Relaxed structures from a DFT study of an adlayer of CH3O on Al-terminated Al3Ti(110)

They can include metastable forms and reference structures, such as a clean host or a free molecule. Learned potentials proposed many of the starting structures, and made any amorphous part.

A slab (Al66C6H18O6Ti18), relaxed in rev-vdW-DF2 with the first 48 atoms held:
114
Lattice="10.842 0 0 -2.7105 12.9145 0 0 0 25" pbc="T T F"
Al 1.355 2.152 6
Al 4.066 2.152 6
Al 6.776 2.152 6
Al 9.487 2.152 6
Al -1.355 6.457 6
Al 1.355 6.457 6
Al 4.066 6.457 6
Al 6.776 6.457 6
Al -1.355 10.762 6
Al 1.355 10.762 6
Al 4.066 10.762 6
Al 6.776 10.762 6
Al 0 0 7.355
Ti 2.711 0 7.355
Al 5.421 0 7.355
Ti 8.132 0 7.355
Ti 0 4.305 7.355
Al 2.71 4.305 7.355
Ti 5.421 4.305 7.355
Al 8.132 4.305 7.355
Al 0 8.61 7.355
Ti 2.711 8.61 7.355
Al 5.421 8.61 7.355
Ti 8.131 8.61 7.355
Al 1.355 2.152 8.71
Al 4.066 2.152 8.71
Al 6.776 2.152 8.71
Al 9.487 2.152 8.71
Al -1.355 6.457 8.71
Al 1.355 6.457 8.71
Al 4.066 6.457 8.71
Al 6.776 6.457 8.71
Al -1.355 10.762 8.71
Al 1.355 10.762 8.71
Al 4.066 10.762 8.71
Al 6.776 10.762 8.71
Ti 0 0 10.066
Al 2.711 0 10.066
Ti 5.421 0 10.066
Al 8.132 0 10.066
Al 0 4.305 10.066
Ti 2.71 4.305 10.066
Al 5.421 4.305 10.066
Ti 8.132 4.305 10.066
Ti 0 8.61 10.066
Al 2.711 8.61 10.066
Ti 5.421 8.61 10.066
Al 8.131 8.61 10.066
Al 1.331 2.128 11.402
Al 4.082 2.143 11.429
Al 6.787 2.137 11.409
Al -1.352 6.463 11.439
Al 1.356 6.463 11.441
Al 4.069 6.47 11.448
Al 6.777 6.469 11.446
Al -1.358 10.778 11.399
Al 1.362 10.779 11.405
Al 4.055 10.777 11.4
Al 6.78 10.776 11.397
Al 9.476 2.12 11.452
Ti -0.001 4.286 12.701
Ti 5.415 4.315 12.715
Ti 2.71 8.648 12.725
Ti 8.13 8.666 12.736
Ti 5.414 12.867 12.748
Ti 2.719 0 12.788
Al 8.134 4.254 12.841
Al -0.001 0 12.874
Al 2.704 4.267 12.871
Al 0.002 8.711 12.861
Al 5.418 8.702 12.864
Al 5.427 0.01 12.978
Al 1.416 2.187 14.098
Al 4.066 2.167 14.092
Al 6.662 2.242 14.051
Al -1.353 10.775 14.074
Al 1.368 10.771 14.072
Al 4.044 10.755 14.07
Al 6.785 10.767 14.077
Al 9.585 2.249 14.245
Al 1.368 6.496 14.177
Al 4.067 6.482 14.198
Al 6.765 6.455 14.197
Al 9.479 6.482 14.172
O 8.046 1.978 15.307
O 8.135 6.197 15.448
O -0.003 6.725 15.432
O 0.152 1.973 15.513
O 2.706 6.192 15.454
O 5.419 6.762 15.463
H 3.21 4.296 16.185
H 0.42 8.632 16.186
H 5.865 8.671 16.197
H 10.615 0.049 16.271
H 9.009 4.553 16.392
C 0.314 0.971 16.543
H 7.22 4.653 16.512
C 2.695 5.216 16.511
C 8.154 5.237 16.518
C -0.004 7.669 16.519
C 5.424 7.718 16.538
H 8.163 0.358 16.625
H 1.383 0.729 16.647
C 7.851 1.413 16.619
H 1.654 4.972 16.772
H 6.782 1.472 16.876
H -1.038 7.83 16.857
H 4.391 7.898 16.869
H 0.603 7.267 17.344
H 8.434 1.986 17.355
H 3.213 5.633 17.389
H 6.02 7.317 17.372
H -0.068 1.366 17.495
H 8.251 5.77 17.478

A slab (Al66C6H18O6Ti18), relaxed in rev-vdW-DF2 with the first 48 atoms held:
114
Lattice="10.842 0 0 -2.7105 12.9145 0 0 0 25" pbc="T T F"
Al 1.355 2.152 6
Al 4.066 2.152 6
Al 6.776 2.152 6
Al 9.487 2.152 6
Al -1.355 6.457 6
Al 1.355 6.457 6
Al 4.066 6.457 6
Al 6.776 6.457 6
Al -1.355 10.762 6
Al 1.355 10.762 6
Al 4.066 10.762 6
Al 6.776 10.762 6
Al 0 0 7.355
Ti 2.711 0 7.355
Al 5.421 0 7.355
Ti 8.132 0 7.355
Ti 0 4.305 7.355
Al 2.71 4.305 7.355
Ti 5.421 4.305 7.355
Al 8.132 4.305 7.355
Al 0 8.61 7.355
Ti 2.711 8.61 7.355
Al 5.421 8.61 7.355
Ti 8.131 8.61 7.355
Al 1.355 2.152 8.71
Al 4.066 2.152 8.71
Al 6.776 2.152 8.71
Al 9.487 2.152 8.71
Al -1.355 6.457 8.71
Al 1.355 6.457 8.71
Al 4.066 6.457 8.71
Al 6.776 6.457 8.71
Al -1.355 10.762 8.71
Al 1.355 10.762 8.71
Al 4.066 10.762 8.71
Al 6.776 10.762 8.71
Ti 0 0 10.066
Al 2.711 0 10.066
Ti 5.421 0 10.066
Al 8.132 0 10.066
Al 0 4.305 10.066
Ti 2.71 4.305 10.066
Al 5.421 4.305 10.066
Ti 8.132 4.305 10.066
Ti 0 8.61 10.066
Al 2.711 8.61 10.066
Ti 5.421 8.61 10.066
Al 8.131 8.61 10.066
Al 1.349 2.17 11.438
Al 4.049 2.166 11.426
Al 6.793 2.166 11.426
Al 9.493 2.171 11.438
Al 1.36 6.458 11.394
Al 4.06 6.458 11.398
Al 6.779 6.461 11.399
Al 9.484 6.46 11.394
Al 1.342 10.74 11.413
Al 4.08 10.74 11.412
Al -1.36 10.754 11.438
Al 6.781 10.754 11.439
Ti 0.001 4.385 12.731
Ti 2.711 8.586 12.747
Ti 8.131 8.577 12.726
Ti 0.009 12.886 12.703
Ti 5.412 12.887 12.703
Ti 5.422 4.37 12.758
Al -0.002 8.566 12.848
Al -0.001 0.048 12.9
Al 2.704 4.317 12.899
Al 8.14 4.317 12.904
Al 5.423 8.561 12.856
Al 5.421 0.053 13.079
Al 4.144 2.267 14.087
Al 6.697 2.269 14.088
Al 1.368 6.48 14.058
Al 4.06 6.468 14.058
Al 6.783 6.473 14.067
Al 9.475 6.485 14.067
Al 1.408 10.751 14.097
Al 4.016 10.752 14.096
Al 1.418 2.154 14.163
Al 9.424 2.153 14.165
Al -1.321 10.74 14.208
Al 6.741 10.732 14.207
O 2.829 2.092 15.432
O 8.011 2.09 15.433
O 0 2.342 15.398
O 0.103 10.537 15.461
O 5.317 10.543 15.465
O 8.131 10.903 15.48
H 4.793 8.642 16.175
H 0.693 8.67 16.208
H 8.138 12.863 16.224
H 3.152 0.219 16.324
H 7.693 0.215 16.324
C 0 3.241 16.532
H 0.904 3.866 16.51
H 9.958 3.893 16.49
C 0.144 9.571 16.531
C 5.269 9.572 16.53
C 2.959 1.268 16.605
C 7.879 1.265 16.606
C 8.131 11.822 16.589
H -0.882 9.284 16.806
H 6.292 9.344 16.865
H 2.031 1.322 17.192
H 8.803 1.325 17.199
H 3.795 1.646 17.214
H 7.038 1.639 17.209
H -1.817 11.644 17.204
H 7.229 11.654 17.196
H 0.653 10.019 17.399
H 4.684 9.986 17.366
H -0.019 2.648 17.46

A slab (Al66C6H18O6Ti18), relaxed in rev-vdW-DF2 with the first 48 atoms held:
114
Lattice="10.842 0 0 -2.7105 12.9145 0 0 0 25" pbc="T T F"
Al 1.355 2.152 6
Al 4.066 2.152 6
Al 6.776 2.152 6
Al 9.487 2.152 6
Al -1.355 6.457 6
Al 1.355 6.457 6
Al 4.066 6.457 6
Al 6.776 6.457 6
Al -1.355 10.762 6
Al 1.355 10.762 6
Al 4.066 10.762 6
Al 6.776 10.762 6
Al 0 0 7.355
Ti 2.711 0 7.355
Al 5.421 0 7.355
Ti 8.132 0 7.355
Ti 0 4.305 7.355
Al 2.71 4.305 7.355
Ti 5.421 4.305 7.355
Al 8.132 4.305 7.355
Al 0 8.61 7.355
Ti 2.711 8.61 7.355
Al 5.421 8.61 7.355
Ti 8.131 8.61 7.355
Al 1.355 2.152 8.71
Al 4.066 2.152 8.71
Al 6.776 2.152 8.71
Al 9.487 2.152 8.71
Al -1.355 6.457 8.71
Al 1.355 6.457 8.71
Al 4.066 6.457 8.71
Al 6.776 6.457 8.71
Al -1.355 10.762 8.71
Al 1.355 10.762 8.71
Al 4.066 10.762 8.71
Al 6.776 10.762 8.71
Ti 0 0 10.066
Al 2.711 0 10.066
Ti 5.421 0 10.066
Al 8.132 0 10.066
Al 0 4.305 10.066
Ti 2.71 4.305 10.066
Al 5.421 4.305 10.066
Ti 8.132 4.305 10.066
Ti 0 8.61 10.066
Al 2.711 8.61 10.066
Ti 5.421 8.61 10.066
Al 8.131 8.61 10.066
Al 1.364 2.129 11.409
Al 4.056 2.131 11.408
Al 6.758 2.141 11.415
Al 9.503 2.14 11.416
Al -1.355 6.458 11.444
Al 1.354 6.454 11.442
Al 4.065 6.457 11.438
Al 6.776 6.46 11.442
Al -1.372 10.774 11.417
Al 1.373 10.773 11.415
Al 4.075 10.783 11.408
Al 6.767 10.785 11.408
Ti -0.007 4.293 12.719
Ti 5.426 4.3 12.72
Ti 2.703 8.615 12.719
Ti 8.138 8.621 12.72
Ti 8.13 0.024 12.777
Al 2.71 4.229 12.824
Al 5.42 8.685 12.823
Ti 0 12.89 12.779
Al 8.131 4.241 12.861
Al -0.001 8.671 12.862
Al 5.421 -0.001 12.972
Al -2.711 12.913 12.969
Al 1.233 2.239 14.054
Al 4.187 2.237 14.05
Al 6.79 2.177 14.085
Al 9.471 2.173 14.083
Al -1.341 10.736 14.086
Al 1.341 10.74 14.083
Al 3.944 10.674 14.052
Al 6.896 10.677 14.053
Al 1.355 6.445 14.192
Al -1.354 6.456 14.195
Al 4.07 6.459 14.189
Al 6.778 6.46 14.193
O 2.71 1.717 15.123
O 5.419 11.187 15.128
O 2.715 6.155 15.45
O 8.13 6.18 15.462
O 0.003 6.732 15.459
O 5.421 6.774 15.451
H 8.341 4.213 16.148
H 0.448 8.643 16.189
H 3.438 4.371 16.261
C 2.709 1.103 16.428
H 6.272 8.449 16.362
C 5.416 11.801 16.433
H 1.814 0.472 16.526
H 3.606 0.473 16.527
C 2.731 5.183 16.507
C 8.123 5.224 16.535
C 0.013 7.689 16.533
C 5.418 7.763 16.493
H 4.48 8.342 16.454
H 4.518 12.428 16.532
H 6.31 12.435 16.533
H 1.722 4.759 16.634
H -1.018 7.866 16.872
H 7.131 5.223 17.01
H 2.708 1.885 17.204
H 5.419 11.019 17.209
H 8.892 5.504 17.271
H 3.049 5.671 17.441
H 0.618 7.29 17.362
H 5.5 7.26 17.469

A slab (Al66C8H24O8Ti18), relaxed in rev-vdW-DF2 with the first 48 atoms held:
124
Lattice="10.842 0 0 -2.7105 12.9145 0 0 0 25" pbc="T T F"
Al 1.355 2.152 6
Al 4.066 2.152 6
Al 6.776 2.152 6
Al 9.487 2.152 6
Al -1.355 6.457 6
Al 1.355 6.457 6
Al 4.066 6.457 6
Al 6.776 6.457 6
Al -1.355 10.762 6
Al 1.355 10.762 6
Al 4.066 10.762 6
Al 6.776 10.762 6
Al 0 0 7.355
Ti 2.711 0 7.355
Al 5.421 0 7.355
Ti 8.132 0 7.355
Ti 0 4.305 7.355
Al 2.71 4.305 7.355
Ti 5.421 4.305 7.355
Al 8.132 4.305 7.355
Al 0 8.61 7.355
Ti 2.711 8.61 7.355
Al 5.421 8.61 7.355
Ti 8.131 8.61 7.355
Al 1.355 2.152 8.71
Al 4.066 2.152 8.71
Al 6.776 2.152 8.71
Al 9.487 2.152 8.71
Al -1.355 6.457 8.71
Al 1.355 6.457 8.71
Al 4.066 6.457 8.71
Al 6.776 6.457 8.71
Al -1.355 10.762 8.71
Al 1.355 10.762 8.71
Al 4.066 10.762 8.71
Al 6.776 10.762 8.71
Ti 0 0 10.066
Al 2.711 0 10.066
Ti 5.421 0 10.066
Al 8.132 0 10.066
Al 0 4.305 10.066
Ti 2.71 4.305 10.066
Al 5.421 4.305 10.066
Ti 8.132 4.305 10.066
Ti 0 8.61 10.066
Al 2.711 8.61 10.066
Ti 5.421 8.61 10.066
Al 8.131 8.61 10.066
Al 1.348 2.189 11.421
Al 4.053 2.17 11.412
Al 6.791 2.169 11.411
Al 9.495 2.188 11.421
Al 1.369 6.447 11.413
Al 4.074 6.439 11.401
Al 6.769 6.441 11.402
Al 9.472 6.449 11.411
Al -1.357 10.767 11.438
Al 1.36 10.759 11.436
Al 4.061 10.757 11.434
Al 6.778 10.764 11.434
Ti 2.714 0.001 12.699
Ti 5.423 4.309 12.75
Ti 2.705 8.592 12.713
Ti 8.138 8.606 12.72
Ti 5.42 12.908 12.699
Ti 0 4.328 12.786
Al 5.42 8.543 12.825
Al 0.001 0.081 12.875
Al 5.423 0.068 12.927
Al 2.716 4.308 12.896
Al 8.128 4.305 12.896
Al 0.002 8.559 12.856
Al 3.945 6.544 14.045
Al 6.9 6.547 14.043
Al 1.507 2.104 14.134
Al 9.337 2.099 14.134
Al 4.127 2.224 14.114
Al 6.717 2.224 14.114
Al -1.341 6.483 14.074
Al 1.341 6.488 14.079
Al -1.349 10.778 14.196
Al 1.345 10.766 14.185
Al 4.078 10.763 14.187
Al 6.772 10.773 14.193
O 0 2.752 15.063
O 5.423 6.001 15.102
O 2.812 2.275 15.535
O 8.031 2.275 15.535
O 5.427 10.439 15.469
O -0.001 10.472 15.476
O 2.712 10.914 15.471
O 8.13 11.022 15.472
H 10.808 0.08 16.159
H -0.59 8.586 16.168
C -0.001 3.468 16.321
H 6.289 8.723 16.293
H 2.716 12.834 16.29
H 2.844 0.361 16.396
H 7.999 0.363 16.399
H 0.896 4.101 16.367
H 9.943 4.099 16.367
C 5.424 5.343 16.386
H 4.498 8.829 16.419
H 4.527 4.71 16.464
H 6.323 4.712 16.462
C 5.438 9.404 16.466
C -0.005 9.461 16.499
C 2.715 11.778 16.613
C 8.122 11.96 16.55
C 2.879 1.424 16.69
C 7.962 1.427 16.691
H 1.028 9.143 16.706
H 3.82 1.619 17.23
H 7.02 1.622 17.229
H 0.001 2.747 17.154
H 5.424 6.098 17.188
H 1.817 11.584 17.219
H 3.615 11.581 17.216
H -1.812 11.828 17.158
H 7.231 11.791 17.175
H 2.035 1.644 17.362
H 8.805 1.649 17.364
H -0.459 9.875 17.414
H 5.537 9.862 17.464

A slab (Al66C8H24O8Ti18), relaxed in rev-vdW-DF2 with the first 48 atoms held:
124
Lattice="10.842 0 0 -2.7105 12.9145 0 0 0 25" pbc="T T F"
Al 1.355 2.152 6
Al 4.066 2.152 6
Al 6.776 2.152 6
Al 9.487 2.152 6
Al -1.355 6.457 6
Al 1.355 6.457 6
Al 4.066 6.457 6
Al 6.776 6.457 6
Al -1.355 10.762 6
Al 1.355 10.762 6
Al 4.066 10.762 6
Al 6.776 10.762 6
Al 0 0 7.355
Ti 2.711 0 7.355
Al 5.421 0 7.355
Ti 8.132 0 7.355
Ti 0 4.305 7.355
Al 2.71 4.305 7.355
Ti 5.421 4.305 7.355
Al 8.132 4.305 7.355
Al 0 8.61 7.355
Ti 2.711 8.61 7.355
Al 5.421 8.61 7.355
Ti 8.131 8.61 7.355
Al 1.355 2.152 8.71
Al 4.066 2.152 8.71
Al 6.776 2.152 8.71
Al 9.487 2.152 8.71
Al -1.355 6.457 8.71
Al 1.355 6.457 8.71
Al 4.066 6.457 8.71
Al 6.776 6.457 8.71
Al -1.355 10.762 8.71
Al 1.355 10.762 8.71
Al 4.066 10.762 8.71
Al 6.776 10.762 8.71
Ti 0 0 10.066
Al 2.711 0 10.066
Ti 5.421 0 10.066
Al 8.132 0 10.066
Al 0 4.305 10.066
Ti 2.71 4.305 10.066
Al 5.421 4.305 10.066
Ti 8.132 4.305 10.066
Ti 0 8.61 10.066
Al 2.711 8.61 10.066
Ti 5.421 8.61 10.066
Al 8.131 8.61 10.066
Al 1.359 2.167 11.433
Al 4.062 2.167 11.434
Al 6.78 2.167 11.433
Al 9.484 2.167 11.434
Al 1.361 6.454 11.391
Al 4.06 6.453 11.39
Al 6.782 6.454 11.391
Al 9.481 6.453 11.39
Al -1.356 10.755 11.435
Al 1.356 10.755 11.434
Al 4.064 10.755 11.436
Al 6.777 10.755 11.434
Ti 0 4.387 12.725
Ti 5.421 4.387 12.725
Ti 2.71 8.579 12.716
Ti 8.131 8.579 12.716
Ti -0.001 12.874 12.698
Ti 5.42 12.873 12.698
Al 0 8.531 12.849
Al 5.421 8.531 12.849
Al -0.001 0.076 12.897
Al 5.42 0.076 12.896
Al 2.712 4.312 12.925
Al 8.133 4.312 12.925
Al 1.359 2.189 14.145
Al 4.061 2.188 14.148
Al 6.78 2.189 14.146
Al 9.482 2.188 14.147
Al 1.367 6.479 14.064
Al 4.054 6.478 14.063
Al 6.788 6.479 14.065
Al 9.475 6.479 14.063
Al -1.345 10.754 14.19
Al 1.343 10.752 14.186
Al 4.076 10.753 14.19
Al 6.764 10.753 14.187
O 2.708 2.059 15.447
O 8.13 2.059 15.446
O 0 2.367 15.439
O 5.421 2.364 15.44
O 0 10.422 15.469
O 5.421 10.422 15.469
O 2.708 10.911 15.464
O 8.129 10.912 15.464
H 2.69 0.129 16.259
H 8.114 0.129 16.259
H -0.848 8.719 16.335
H 4.596 8.696 16.313
H 2.696 12.826 16.306
H 8.119 12.824 16.31
H -0.843 4.028 16.395
H 4.577 4.025 16.397
H 0.939 8.824 16.431
C 0.002 3.332 16.511
C 5.423 3.33 16.512
H 0.938 3.911 16.492
H 6.359 3.91 16.492
H 6.377 8.849 16.455
C 0.003 9.403 16.485
C 5.425 9.402 16.485
C 2.701 1.182 16.584
C 8.124 1.182 16.584
C 2.702 11.767 16.615
C 8.123 11.765 16.617
H 1.808 1.385 17.192
H 3.6 1.366 17.189
H 7.231 1.384 17.192
H 9.023 1.367 17.188
H -1.822 11.563 17.221
H 1.805 11.556 17.217
H 3.6 11.567 17.219
H 7.226 11.554 17.217
H -0.084 2.803 17.474
H 5.339 2.801 17.475
H -0.078 9.879 17.476
H 5.304 9.875 17.474

A slab (Al66C8H24O8Ti18), relaxed in rev-vdW-DF2 with the first 48 atoms held:
124
Lattice="10.842 0 0 -2.7105 12.9145 0 0 0 25" pbc="T T F"
Al 1.355 2.152 6
Al 4.066 2.152 6
Al 6.776 2.152 6
Al 9.487 2.152 6
Al -1.355 6.457 6
Al 1.355 6.457 6
Al 4.066 6.457 6
Al 6.776 6.457 6
Al -1.355 10.762 6
Al 1.355 10.762 6
Al 4.066 10.762 6
Al 6.776 10.762 6
Al 0 0 7.355
Ti 2.711 0 7.355
Al 5.421 0 7.355
Ti 8.132 0 7.355
Ti 0 4.305 7.355
Al 2.71 4.305 7.355
Ti 5.421 4.305 7.355
Al 8.132 4.305 7.355
Al 0 8.61 7.355
Ti 2.711 8.61 7.355
Al 5.421 8.61 7.355
Ti 8.131 8.61 7.355
Al 1.355 2.152 8.71
Al 4.066 2.152 8.71
Al 6.776 2.152 8.71
Al 9.487 2.152 8.71
Al -1.355 6.457 8.71
Al 1.355 6.457 8.71
Al 4.066 6.457 8.71
Al 6.776 6.457 8.71
Al -1.355 10.762 8.71
Al 1.355 10.762 8.71
Al 4.066 10.762 8.71
Al 6.776 10.762 8.71
Ti 0 0 10.066
Al 2.711 0 10.066
Ti 5.421 0 10.066
Al 8.132 0 10.066
Al 0 4.305 10.066
Ti 2.71 4.305 10.066
Al 5.421 4.305 10.066
Ti 8.132 4.305 10.066
Ti 0 8.61 10.066
Al 2.711 8.61 10.066
Ti 5.421 8.61 10.066
Al 8.131 8.61 10.066
Al 1.354 2.18 11.414
Al 4.062 2.168 11.434
Al 6.782 2.169 11.433
Al 9.49 2.179 11.415
Al 1.355 6.448 11.395
Al 4.054 6.445 11.393
Al 6.787 6.448 11.393
Al 9.486 6.449 11.394
Al -1.356 10.755 11.433
Al 1.357 10.753 11.438
Al 4.063 10.752 11.438
Al 6.778 10.755 11.434
Ti 5.423 4.378 12.726
Ti 2.709 8.572 12.718
Ti 8.132 8.573 12.717
Ti 0.001 12.884 12.695
Ti 5.421 12.882 12.695
Ti 0.001 4.335 12.798
Al 0 0.058 12.893
Al 5.421 0.093 12.902
Al 2.731 4.312 12.904
Al 8.116 4.309 12.904
Al 0.001 8.528 12.851
Al 5.42 8.527 12.85
Al 1.449 2.114 14.075
Al 9.4 2.117 14.073
Al 1.375 6.48 14.055
Al 4.058 6.482 14.072
Al 6.787 6.476 14.069
Al 9.469 6.481 14.054
Al 4.073 2.21 14.186
Al 6.776 2.205 14.186
Al -1.343 10.739 14.183
Al 6.766 10.738 14.187
Al 1.345 10.762 14.188
Al 4.075 10.762 14.184
O 0.004 2.894 14.981
O 2.672 2.167 15.505
O 8.179 2.164 15.504
O 5.425 2.323 15.507
O -0.002 10.432 15.469
O 5.417 10.433 15.468
O 2.712 10.927 15.463
O 8.134 10.93 15.462
H 6.065 8.584 16.203
H -2.683 12.865 16.239
H 2.692 0.212 16.265
H 8.161 0.21 16.266
C 0.006 3.566 16.261
H 0.904 4.197 16.323
H 9.948 4.193 16.328
H 0.795 8.68 16.289
H 2.731 12.85 16.29
H 4.534 3.95 16.479
H 6.321 3.952 16.473
H -0.975 8.891 16.487
C -0.005 9.413 16.485
C 5.401 9.418 16.487
C 2.685 1.257 16.618
C 8.173 1.256 16.617
C 5.429 3.314 16.557
H 4.377 9.034 16.611
C 2.718 11.794 16.607
C 8.141 11.816 16.584
H 0.01 2.819 17.071
H 1.793 1.426 17.241
H 3.582 1.439 17.227
H 7.282 1.44 17.234
H 9.071 1.423 17.232
H -1.807 11.621 17.196
H 1.817 11.603 17.208
H 3.612 11.582 17.214
H 7.237 11.65 17.188
H 5.751 9.853 17.438
H 5.433 2.803 17.534
H 0.163 9.883 17.469

A slab (Al66C8H24O8Ti18), relaxed in rev-vdW-DF2 with the first 48 atoms held:
124
Lattice="10.842 0 0 -2.7105 12.9145 0 0 0 25" pbc="T T F"
Al 1.355 2.152 6
Al 4.066 2.152 6
Al 6.776 2.152 6
Al 9.487 2.152 6
Al -1.355 6.457 6
Al 1.355 6.457 6
Al 4.066 6.457 6
Al 6.776 6.457 6
Al -1.355 10.762 6
Al 1.355 10.762 6
Al 4.066 10.762 6
Al 6.776 10.762 6
Al 0 0 7.355
Ti 2.711 0 7.355
Al 5.421 0 7.355
Ti 8.132 0 7.355
Ti 0 4.305 7.355
Al 2.71 4.305 7.355
Ti 5.421 4.305 7.355
Al 8.132 4.305 7.355
Al 0 8.61 7.355
Ti 2.711 8.61 7.355
Al 5.421 8.61 7.355
Ti 8.131 8.61 7.355
Al 1.355 2.152 8.71
Al 4.066 2.152 8.71
Al 6.776 2.152 8.71
Al 9.487 2.152 8.71
Al -1.355 6.457 8.71
Al 1.355 6.457 8.71
Al 4.066 6.457 8.71
Al 6.776 6.457 8.71
Al -1.355 10.762 8.71
Al 1.355 10.762 8.71
Al 4.066 10.762 8.71
Al 6.776 10.762 8.71
Ti 0 0 10.066
Al 2.711 0 10.066
Ti 5.421 0 10.066
Al 8.132 0 10.066
Al 0 4.305 10.066
Ti 2.71 4.305 10.066
Al 5.421 4.305 10.066
Ti 8.132 4.305 10.066
Ti 0 8.61 10.066
Al 2.711 8.61 10.066
Ti 5.421 8.61 10.066
Al 8.131 8.61 10.066
Al 1.359 2.131 11.421
Al 4.05 2.147 11.396
Al 9.505 2.139 11.4
Al 6.77 2.15 11.426
Al 1.364 6.433 11.414
Al 9.475 6.437 11.413
Al 4.07 6.457 11.433
Al 6.771 6.462 11.436
Al -1.363 10.777 11.414
Al 1.368 10.777 11.412
Al 4.073 10.791 11.428
Al 6.767 10.79 11.422
Ti 8.129 0.025 12.746
Ti -0.001 4.298 12.708
Ti 5.428 4.31 12.727
Ti 2.701 8.59 12.696
Ti 8.142 8.609 12.697
Ti 2.716 0.037 12.752
Al 10.84 -0.001 12.844
Al 2.71 4.273 12.841
Al 8.14 4.285 12.875
Al 5.419 8.656 12.881
Al 2.714 12.907 12.904
Al 0.001 8.644 13.08
Al 4.222 2.241 14.012
Al 9.418 2.122 14.095
Al 1.218 2.223 14.135
Al 6.793 2.16 14.101
Al -1.305 6.436 14.101
Al 1.306 6.441 14.104
Al 6.915 10.707 14.144
Al -1.279 10.846 14.09
Al 1.285 10.841 14.094
Al 4.042 6.444 14.208
Al 6.796 6.459 14.203
Al 3.922 10.703 14.151
O 2.762 1.601 15.032
O 5.422 11.218 15.166
O -0.098 1.951 15.507
O 2.621 6.254 15.476
O 8.215 6.302 15.473
O 5.418 6.696 15.493
O 2.578 10.822 15.521
O 8.261 10.852 15.505
H 2.466 4.266 16.113
H 5.373 8.7 16.096
H 8.236 4.323 16.16
H 3.731 0.244 16.275
C 2.854 0.91 16.299
H 2.399 8.874 16.295
H 8.444 8.911 16.299
H 1.941 0.314 16.445
C 5.432 11.973 16.399
H 4.551 12.629 16.424
H 6.347 12.582 16.436
C 2.624 5.277 16.529
C 5.409 7.685 16.533
H -0.102 3.77 16.553
C 8.199 5.354 16.553
C 2.436 9.923 16.637
C 8.401 9.964 16.63
C -0.176 2.684 16.739
H 3.595 5.3 17.046
H 2.967 1.647 17.111
H 7.271 5.476 17.131
H 6.323 7.589 17.139
H 9.704 2.469 17.23
H 1.816 5.508 17.241
H 9.069 5.533 17.205
H 4.525 7.537 17.171
H -1.51 10.21 17.167
H 1.501 10.16 17.171
H 3.284 10.056 17.326
H 7.549 10.1 17.313
H 5.408 11.278 17.254
H 0.641 2.373 17.408

A slab (Al66C10H30O10Ti18), relaxed in rev-vdW-DF2 with the first 48 atoms held:
134
Lattice="10.842 0 0 -2.7105 12.9145 0 0 0 25" pbc="T T F"
Al 1.355 2.152 6
Al 4.066 2.152 6
Al 6.776 2.152 6
Al 9.487 2.152 6
Al -1.355 6.457 6
Al 1.355 6.457 6
Al 4.066 6.457 6
Al 6.776 6.457 6
Al -1.355 10.762 6
Al 1.355 10.762 6
Al 4.066 10.762 6
Al 6.776 10.762 6
Al 0 0 7.355
Ti 2.711 0 7.355
Al 5.421 0 7.355
Ti 8.132 0 7.355
Ti 0 4.305 7.355
Al 2.71 4.305 7.355
Ti 5.421 4.305 7.355
Al 8.132 4.305 7.355
Al 0 8.61 7.355
Ti 2.711 8.61 7.355
Al 5.421 8.61 7.355
Ti 8.131 8.61 7.355
Al 1.355 2.152 8.71
Al 4.066 2.152 8.71
Al 6.776 2.152 8.71
Al 9.487 2.152 8.71
Al -1.355 6.457 8.71
Al 1.355 6.457 8.71
Al 4.066 6.457 8.71
Al 6.776 6.457 8.71
Al -1.355 10.762 8.71
Al 1.355 10.762 8.71
Al 4.066 10.762 8.71
Al 6.776 10.762 8.71
Ti 0 0 10.066
Al 2.711 0 10.066
Ti 5.421 0 10.066
Al 8.132 0 10.066
Al 0 4.305 10.066
Ti 2.71 4.305 10.066
Al 5.421 4.305 10.066
Ti 8.132 4.305 10.066
Ti 0 8.61 10.066
Al 2.711 8.61 10.066
Ti 5.421 8.61 10.066
Al 8.131 8.61 10.066
Al 1.364 2.122 11.415
Al 4.058 2.123 11.416
Al 6.763 2.137 11.402
Al 9.499 2.135 11.403
Al 1.352 6.45 11.431
Al -1.355 6.457 11.429
Al 4.066 6.457 11.432
Al 6.78 6.464 11.431
Al -1.367 10.779 11.403
Al 1.369 10.777 11.402
Al 4.074 10.791 11.416
Al 6.768 10.792 11.415
Ti -0.003 4.294 12.697
Ti 5.423 4.31 12.702
Ti 2.708 8.604 12.702
Ti 8.135 8.62 12.697
Ti 5.421 12.912 12.749
Al 0 -0.001 12.837
Ti 2.711 0.002 12.751
Al 5.421 -0.001 12.838
Al 2.709 4.243 12.872
Al 8.132 4.269 12.913
Al 0.001 8.645 12.913
Al 5.423 8.671 12.872
Al 6.836 2.097 14.094
Al 9.427 2.099 14.094
Al 1.206 2.205 14.13
Al 4.215 2.212 14.13
Al 3.918 10.703 14.13
Al 6.925 10.708 14.13
Al -1.295 10.815 14.094
Al 1.297 10.816 14.093
Al 1.359 6.444 14.194
Al -1.355 6.457 14.189
Al 4.066 6.458 14.2
Al 6.774 6.47 14.193
O 2.711 1.569 15.069
O 5.421 11.336 15.075
O -0.106 1.972 15.52
O 5.528 1.967 15.518
O 2.715 6.184 15.495
O 8.128 6.279 15.501
O 0.004 6.633 15.501
O 5.417 6.727 15.495
O 2.604 10.942 15.518
O 8.239 10.938 15.52
H 2.747 4.177 16.081
H 8.106 4.291 16.141
H 0.028 8.619 16.146
H 5.389 8.732 16.087
H 1.812 0.167 16.314
H 3.614 0.173 16.318
C 2.711 0.8 16.295
C 5.423 12.105 16.302
H 4.519 12.731 16.326
H 6.321 12.738 16.321
H -0.122 3.87 16.416
H 5.54 3.853 16.438
H 8.255 9.035 16.407
H 2.592 9.051 16.427
C 2.727 5.19 16.525
C 5.407 7.717 16.527
C 8.114 5.313 16.559
C 0.018 7.596 16.561
C -0.172 2.801 16.689
C 5.596 2.781 16.698
C 2.538 10.122 16.693
C 8.305 10.103 16.685
H 1.821 5.291 17.143
H 6.312 7.613 17.146
H 2.707 1.486 17.158
H 6.548 2.587 17.22
H 9.721 2.61 17.219
H 3.622 5.323 17.152
H 9.012 5.438 17.183
H 7.213 5.457 17.174
H 0.919 7.449 17.178
H -0.88 7.471 17.185
H 4.511 7.584 17.154
H -1.589 10.293 17.216
H 1.588 10.314 17.22
H 5.428 11.418 17.165
H 4.765 2.526 17.374
H 0.664 2.558 17.364
H 7.469 10.343 17.36
H 3.372 10.372 17.368
